Relaxed structures: Pa-3 PdSb2(110) on P-1 Te3SeO8(001)

2 cells of PdSb2(110) on 4 of Te3SeO8(001), with [1-10] along [100]; the film is strained by +5.0% and −0.5% in the plane and −2.2% along its normal. The learned potential PET-MAD placed the film on the substrate, for up to three pairs of terminations. DFT then relaxed up to 6 Å on each side of the interface, with the rest of the substrate held and the rest of the film rigid, and the same atoms of each slab alone.

The interface (128 O, 24 Pd, 48 Sb, 16 Se and 48 Te atoms), relaxed in r2SCAN+rVV10:
264
Lattice="-9.6398 0 0 0.0708 -12.9231 0 0 0 50.4" pbc="T T F"
O -7.77 -11.939 7.635
O -2.95 -11.939 7.635
O -5.396 -5.478 7.635
O -0.576 -5.478 7.635
Se -6.538 -10.792 7.905
Se -1.718 -10.792 7.905
Se -8.984 -4.331 7.905
Se -4.164 -4.331 7.905
O -7.422 -9.428 8.464
O -2.602 -9.428 8.464
O -5.047 -2.966 8.464
O -0.228 -2.966 8.464
O -4.837 -7.88 9.036
O -0.017 -7.88 9.036
Te -6.431 -6.842 8.993
Te -1.611 -6.842 8.993
O -7.282 -1.418 9.036
O -2.462 -1.418 9.036
Te -8.876 -0.38 8.993
Te -4.056 -0.38 8.993
O -5.768 -11.353 9.308
O -0.948 -11.353 9.308
O -8.214 -4.891 9.308
O -3.394 -4.891 9.308
Te -8.668 -9.163 10.283
Te -3.848 -9.163 10.283
Te -6.294 -2.701 10.283
Te -1.474 -2.701 10.283
O -8.286 -12.118 10.428
O -3.466 -12.118 10.428
O -5.911 -5.656 10.428
O -1.091 -5.656 10.428
O -7.386 -7.76 10.544
O -2.566 -7.76 10.544
O -5.012 -1.298 10.544
O -0.192 -1.298 10.544
Te -6.745 -11.921 11.637
Te -1.925 -11.921 11.637
Te -9.19 -5.459 11.637
Te -4.37 -5.459 11.637
O -7.231 -10.07 11.686
O -2.411 -10.07 11.686
O -4.857 -3.609 11.686
O -0.037 -3.609 11.686
O -9.528 -8.215 11.855
O -4.709 -8.215 11.855
O -7.154 -1.753 11.855
O -2.334 -1.753 11.855
O -7.876 -12.441 13.106
O -3.056 -12.441 13.106
O -5.501 -5.98 13.106
O -0.681 -5.98 13.106
O -5.33 -10.612 13.229
O -0.511 -10.612 13.229
O -7.776 -4.151 13.229
O -2.956 -4.151 13.229
Te -5.837 -8.781 13.308
Te -1.017 -8.781 13.308
Te -8.282 -2.32 13.308
Te -3.462 -2.32 13.308
O -5.212 -12.907 14.394
O -0.392 -12.907 14.394
O -7.657 -6.445 14.394
O -2.837 -6.445 14.394
O -9.119 -8.567 14.494
O -4.299 -8.567 14.494
O -6.744 -2.106 14.494
O -1.924 -2.106 14.494
Te -8.749 -11.532 14.663
Te -3.929 -11.532 14.663
Te -6.375 -5.07 14.663
Te -1.555 -5.07 14.663
O -6.809 -9.362 15.62
O -1.989 -9.362 15.62
O -9.254 -2.901 15.62
O -4.434 -2.901 15.62
O -7.752 -12.832 15.869
O -2.932 -12.832 15.869
Te -8.602 -7.394 15.919
Te -3.782 -7.394 15.919
O -5.378 -6.37 15.869
O -0.558 -6.37 15.869
Te -6.227 -0.933 15.919
Te -1.407 -0.933 15.919
O -5.175 -11.292 16.503
O -0.355 -11.292 16.503
O -7.62 -4.831 16.503
O -2.8 -4.831 16.503
Se -6.072 -9.918 17.054
Se -1.252 -9.918 17.054
Se -8.517 -3.457 17.054
Se -3.697 -3.457 17.054
O -4.823 -8.762 17.299
O -0.003 -8.762 17.299
O -7.268 -2.301 17.299
O -2.448 -2.301 17.299
O -7.578 -7.174 18.808
O -2.758 -7.174 18.808
O -5.203 -0.713 18.808
O -0.383 -0.713 18.808
Se -8.704 -12.48 19.051
Se -3.884 -12.48 19.051
Se -6.329 -6.019 19.051
Se -1.509 -6.019 19.051
O -4.781 -11.106 19.602
O 0.039 -11.106 19.602
O -7.226 -4.644 19.602
O -2.406 -4.644 19.602
O -7.023 -9.567 20.237
O -2.203 -9.567 20.237
Te -8.619 -8.543 20.186
Te -3.799 -8.543 20.186
O -9.468 -3.105 20.237
O -4.648 -3.105 20.237
Te -6.244 -2.081 20.186
Te -1.425 -2.081 20.186
O -5.592 -6.575 20.486
O -0.772 -6.575 20.486
O -8.037 -0.113 20.486
O -3.217 -0.113 20.486
Te -6.026 -10.867 21.443
Te -1.206 -10.867 21.443
Te -8.471 -4.405 21.443
Te -3.651 -4.405 21.443
O -8.102 -7.37 21.612
O -3.282 -7.37 21.612
O -5.727 -0.908 21.612
O -0.907 -0.908 21.612
O -9.563 -9.492 21.712
O -4.744 -9.492 21.712
O -7.189 -3.03 21.712
O -2.369 -3.03 21.712
Te -6.564 -7.156 22.798
Te -1.744 -7.156 22.798
Te -9.009 -0.694 22.798
Te -4.189 -0.694 22.798
O -9.445 -11.786 22.877
O -4.625 -11.786 22.877
O -7.07 -5.325 22.877
O -2.25 -5.325 22.877
O -6.899 -9.957 23
O -2.079 -9.957 23
O -9.345 -3.496 23
O -4.525 -3.496 23
O -7.699 -7.715 24.24
O -2.871 -7.712 24.248
O -0.492 -1.25 24.251
O -5.305 -1.248 24.253
O -7.537 -12.346 24.39
O -2.703 -12.339 24.401
Te -8.022 -10.498 24.449
O -5.144 -5.867 24.393
O -0.331 -5.876 24.392
Te -5.652 -4.029 24.45
Te -3.197 -10.498 24.455
Te -0.823 -4.032 24.461
O -5.033 -8.189 25.524
O -0.23 -8.183 25.546
O -7.457 -1.734 25.547
O -2.635 -1.722 25.548
O -6.486 -10.317 25.638
O -8.924 -3.822 25.645
O -1.67 -10.295 25.654
O -4.125 -3.82 25.665
Te -8.577 -6.81 25.809
Te -3.75 -6.813 25.811
Te -6.201 -0.325 25.811
Te -1.343 -0.316 25.827
O -4.197 -11.074 26.841
O -9.037 -11.024 26.803
O -6.634 -4.546 26.753
O -1.802 -4.538 26.756
O -7.603 -8.139 26.998
O -2.792 -8.129 27.035
Te -3.577 -2.603 27.047
O -5.187 -1.612 27.035
O -0.398 -1.641 27.03
Te -5.978 -9.126 27.076
Te -1.168 -9.118 27.098
Te -8.426 -2.649 27.09
O -5.082 -6.553 27.59
O -0.241 -6.532 27.596
O -7.521 -0.082 27.569
O -2.632 -0.121 27.586
Se -3.397 -11.652 28.217
Se -8.266 -11.625 28.192
Se -5.972 -5.21 28.16
Se -1.06 -5.137 28.171
O -2.096 -10.554 28.41
O -6.984 -10.527 28.418
O -9.407 -4.04 28.409
O -4.693 -4.096 28.53
Sb -7.223 -7.722 30.516
Sb -4.85 -9.487 30.566
Sb -6.036 -1.12 30.694
Sb -4.376 -4.385 30.963
Sb -0.989 -11.976 31.695
Sb -3.354 -7.153 31.656
Sb -0.752 -5.608 31.669
Pd -2.339 -9.695 31.785
Pd -6.727 -3.428 31.789
Pd -2.124 -3.353 31.848
Sb -3.282 -0.982 31.764
Pd -7.075 -9.874 32.003
Sb -9.262 -2.527 32.539
Sb -9.515 -8.931 32.609
Sb -7.053 -5.9 32.746
Sb -6.931 -12.357 32.816
Pd -4.604 -6.569 33.941
Pd -9.476 -0.123 33.856
Sb -3.397 -10.676 33.96
Sb -5.692 -9.005 34.026
Pd -9.446 -6.544 33.953
Sb -3.412 -4.208 34.013
Pd -4.591 -0.141 33.989
Sb -5.706 -2.549 34.06
Sb -9.45 -10.57 34.982
Sb -2.168 -7.343 34.994
Sb -9.449 -4.056 34.972
Sb -2.162 -0.908 35.015
Sb -5.812 -12.203 36.17
Pd -7.01 -9.786 36.165
Pd -2.191 -9.79 36.164
Sb -8.204 -7.368 36.161
Sb -5.848 -5.742 36.17
Pd -7.045 -3.325 36.165
Pd -2.226 -3.329 36.164
Sb -8.239 -0.906 36.161
Sb -4.595 -8.994 37.232
Sb -4.631 -2.532 37.232
Sb -2.19 -12.225 37.345
Sb -2.225 -5.763 37.345
Sb -8.263 -10.591 38.369
Sb -0.949 -8.963 38.396
Pd -4.629 -6.569 38.425
Pd -9.432 -6.547 38.375
Sb -8.298 -4.129 38.369
Sb -0.984 -2.501 38.396
Pd -9.467 -0.085 38.375
Pd -4.665 -0.107 38.425
Sb -4.672 -10.618 39.639
Sb -7.051 -7.257 39.568
Sb -4.708 -4.156 39.639
Sb -7.087 -0.795 39.568
Sb -1.012 -12.254 40.597
Pd -2.182 -9.835 40.585
Pd -7.086 -9.748 40.571
Sb -3.39 -7.464 40.638
Sb -1.048 -5.792 40.597
Pd -2.217 -3.373 40.585
Pd -7.122 -3.287 40.571
Sb -3.425 -1.003 40.638
Sb -7.178 -12.091 41.949
Sb -9.427 -9.364 41.875
Sb -7.213 -5.629 41.949
Sb -9.462 -2.903 41.875
Pd -9.418 -6.851 42.541
Pd -4.818 -6.498 42.547
Pd -9.453 -0.39 42.541
Pd -4.854 -0.037 42.547
Sb -3.588 -10.654 42.716
Sb -3.623 -4.192 42.716
Sb -5.87 -8.873 42.799
Sb -5.905 -2.411 42.799

The strained slab of Pa-3 PdSb2(110) alone (24 Pd and 48 Sb atoms), relaxed in r2SCAN+rVV10:
72
Lattice="-9.6398 0 0 0.0708 -12.9231 0 0 0 25.6" pbc="T T F"
Sb -7.04 -7.673 6.623
Sb -4.786 -9.486 6.698
Sb -4.454 -4.186 6.875
Sb -6.109 -1.094 6.869
Sb -3.511 -6.936 7.83
Sb -0.843 -5.564 7.907
Sb -1.104 -11.873 7.966
Pd -2.402 -9.563 8.031
Pd -6.756 -3.42 7.988
Sb -3.388 -0.944 7.954
Pd -7.033 -9.841 8.141
Pd -2.228 -3.32 8.067
Sb -9.472 -8.931 8.813
Sb -9.312 -2.532 8.765
Sb -7 -5.912 8.937
Sb -6.959 -12.328 9.028
Pd -9.447 -6.55 10.143
Pd -9.513 -0.106 10.067
Sb -3.412 -10.706 10.167
Sb -5.708 -9.039 10.227
Pd -4.617 -6.61 10.196
Sb -3.438 -4.242 10.194
Sb -5.74 -2.587 10.233
Pd -4.632 -0.163 10.203
Sb -9.472 -10.558 11.187
Sb -2.18 -7.38 11.21
Sb -9.47 -4.073 11.179
Sb -2.191 -0.935 11.223
Sb -5.834 -12.234 12.38
Pd -7.032 -9.817 12.375
Pd -2.213 -9.821 12.374
Sb -8.226 -7.399 12.37
Sb -5.87 -5.773 12.38
Pd -7.067 -3.355 12.375
Pd -2.248 -3.359 12.374
Sb -8.262 -0.937 12.37
Sb -4.617 -9.024 13.442
Sb -4.653 -2.563 13.442
Sb -2.212 -12.256 13.555
Sb -2.247 -5.794 13.555
Sb -8.285 -10.622 14.579
Sb -0.971 -8.994 14.606
Pd -9.454 -6.577 14.585
Pd -4.652 -6.6 14.635
Sb -8.32 -4.16 14.579
Sb -1.006 -2.532 14.606
Pd -9.49 -0.116 14.585
Pd -4.687 -0.138 14.635
Sb -4.694 -10.649 15.848
Sb -7.073 -7.288 15.777
Sb -4.73 -4.187 15.848
Sb -7.109 -0.826 15.777
Sb -1.034 -12.285 16.806
Pd -2.204 -9.866 16.794
Pd -7.108 -9.779 16.78
Sb -3.412 -7.495 16.848
Sb -1.07 -5.823 16.806
Pd -2.239 -3.404 16.794
Pd -7.144 -3.317 16.78
Sb -3.447 -1.034 16.848
Sb -9.449 -9.395 18.085
Sb -9.484 -2.933 18.085
Sb -7.2 -12.122 18.159
Sb -7.235 -5.66 18.159
Pd -9.44 -6.882 18.751
Pd -4.84 -6.529 18.756
Pd -9.475 -0.421 18.751
Pd -4.876 -0.067 18.756
Sb -3.61 -10.685 18.925
Sb -3.645 -4.223 18.925
Sb -5.892 -8.904 19.009
Sb -5.927 -2.442 19.009
